Relaxed structures: Zn3Al2Te6

One point defect at a time was put into Zn3Al2Te6: Al-on-Zn antisite; Zn interstitial. The perfect cell has 33 atoms. Its lattice was held, and the atoms relaxed.

A neutral Al-on-Zn antisite in Zn3Al2Te6 (R3), 33-atom cell, relaxed in r2SCAN (VASP):
33
Lattice="-7.4245 0 0 -3.7123 -6.4298 0 0 0 21.001" pbc="T T T"
Te -3.712 -2.139 0.837
Te -7.426 -4.282 0.874
Te -3.712 -6.417 1.073
Al -7.426 -4.291 3.539
Al -3.715 -2.145 3.5
Te -4.918 -4.332 4.345
Te -1.217 -2.093 4.337
Te -5.006 -0.009 4.346
Zn -8.562 -6.331 7.002
Zn -5.097 -4.258 7.001
Zn -8.617 -2.295 6.988
Te -7.427 -0.01 7.845
Te -3.71 -2.151 7.908
Te -7.429 -4.29 8.094
Al -7.423 -0.002 10.519
Al -3.747 -2.149 10.563
Te -8.614 -6.339 11.339
Te -5.055 -4.291 11.339
Te -8.637 -2.255 11.374
Zn -4.836 -4.161 13.949
Al -1.352 -2.135 14.03
Zn -4.888 -0.142 13.954
Te -3.698 -6.403 14.888
Te -7.408 -4.305 14.862
Te -3.709 -2.141 15.101
Al -3.712 -6.409 17.586
Al -7.435 -4.286 17.558
Te -4.923 -4.189 18.326
Te -1.316 -2.136 18.332
Te -4.9 -0.081 18.327
Zn -8.804 -6.399 20.991
Zn -4.908 -4.417 20.988
Zn -8.562 -2.024 20.995

A neutral Al-on-Zn antisite in Zn3Al2Te6 (R3), 33-atom cell, relaxed in PBEsol (VASP):
33
Lattice="-7.3427 0 0 -3.6713 -6.3589 0 0 0 20.7983" pbc="T T T"
Te -7.344 -4.245 0.839
Te -3.674 -2.119 0.833
Te -3.673 -6.353 1.099
Al -7.342 -4.244 3.508
Al -3.674 -2.121 3.492
Te -4.828 -4.354 4.3
Te -1.158 -2.002 4.283
Te -5.027 -0.004 4.303
Zn -8.469 -6.244 6.936
Zn -5.037 -4.211 6.933
Zn -8.509 -2.258 6.909
Te -3.66 -2.119 7.81
Te -7.341 -0.003 7.784
Te -7.343 -4.23 8.058
Al -10.99 -6.34 10.461
Al -3.694 -2.13 10.468
Te -8.435 -6.197 11.212
Te -5.099 -4.232 11.212
Te -8.485 -2.291 11.246
Zn -4.805 -4.108 13.794
Zn -4.822 -0.14 13.796
Al -1.352 -2.114 13.883
Te -10.997 -6.336 14.712
Te -7.329 -4.257 14.728
Te -3.689 -2.12 14.996
Al -3.691 -6.357 17.43
Al -7.359 -4.245 17.427
Te -4.824 -4.074 18.137
Te -4.824 -0.162 18.136
Te -1.403 -2.127 18.152
Zn -8.715 -6.343 20.773
Zn -4.842 -4.371 20.772
Zn -8.475 -2.007 20.788

A neutral Zn interstitial in Zn3Al2Te6 (R3), 33-atom cell, relaxed in r2SCAN (VASP):
34
Lattice="-7.4245 0 0 -3.7123 -6.4298 0 0 0 21.001" pbc="T T T"
Zn -4.914 -4.47 0.025
Zn -8.598 -2.067 0.056
Te -7.452 -4.331 0.887
Te -3.754 -2.182 0.869
Te -7.44 -0.044 1.13
Al -7.471 -4.297 3.53
Al -3.772 -2.156 3.512
Te -4.967 -4.35 4.341
Te -1.266 -2.101 4.33
Te -5.059 -0.011 4.34
Zn -8.596 -6.306 6.974
Zn -5.163 -4.249 6.974
Zn -8.668 -2.299 6.965
Te -0.054 0 7.79
Te -3.766 -2.142 7.855
Te -7.478 -4.28 8.09
Al -3.781 -6.429 10.433
Al -3.786 -2.138 10.499
Te -8.711 -6.36 11.275
Te -5.079 -4.297 11.275
Te -1.277 -2.18 11.294
Zn -4.986 -4.239 13.914
Zn -1.291 -2.103 13.939
Zn -5.05 -0.092 13.909
Te -7.5 -4.297 14.799
Te -3.786 -6.41 14.883
Te -3.767 -2.142 14.858
Zn -5.132 -2.067 17.105
Al -7.116 -3.568 17.346
Al -7.216 -0.522 17.498
Te -8.559 -6.171 18.389
Te -4.852 -4.522 18.387
Te -1.602 -2.162 18.441
Zn -5.132 -0.036 20.995

A neutral Zn interstitial in Zn3Al2Te6 (R3), 33-atom cell, relaxed in PBEsol (VASP):
34
Lattice="-7.3427 0 0 -3.6713 -6.3589 0 0 0 20.7983" pbc="T T T"
Zn -4.831 -4.403 0.038
Zn -8.492 -2.016 0.016
Te -7.351 -4.255 0.856
Te -3.692 -2.135 0.853
Te -7.336 -0.038 1.154
Al -7.382 -4.226 3.5
Al -3.725 -2.112 3.494
Te -8.743 -6.346 4.284
Te -4.871 -4.351 4.285
Te -1.209 -1.994 4.278
Zn -8.507 -6.227 6.898
Zn -5.108 -4.203 6.896
Zn -8.569 -2.269 6.889
Te -3.725 -6.356 7.712
Te -3.724 -2.114 7.76
Te -7.395 -4.227 8.045
Al -3.748 -2.118 10.406
Al -0.07 -0.004 10.351
Te -8.576 -6.226 11.15
Te -5.105 -4.253 11.152
Te -8.571 -2.228 11.179
Zn -4.929 -4.192 13.769
Zn -1.256 -2.095 13.807
Zn -4.978 -0.086 13.762
Te -3.734 -6.337 14.732
Te -7.408 -4.264 14.687
Te -3.716 -2.122 14.724
Zn -5.166 -2.102 16.903
Al -7.134 -3.674 17.284
Al -7.159 -0.519 17.343
Te -8.408 -6.113 18.198
Te -4.744 -4.481 18.212
Te -1.686 -2.129 18.241
Zn -5.052 -0.005 20.793
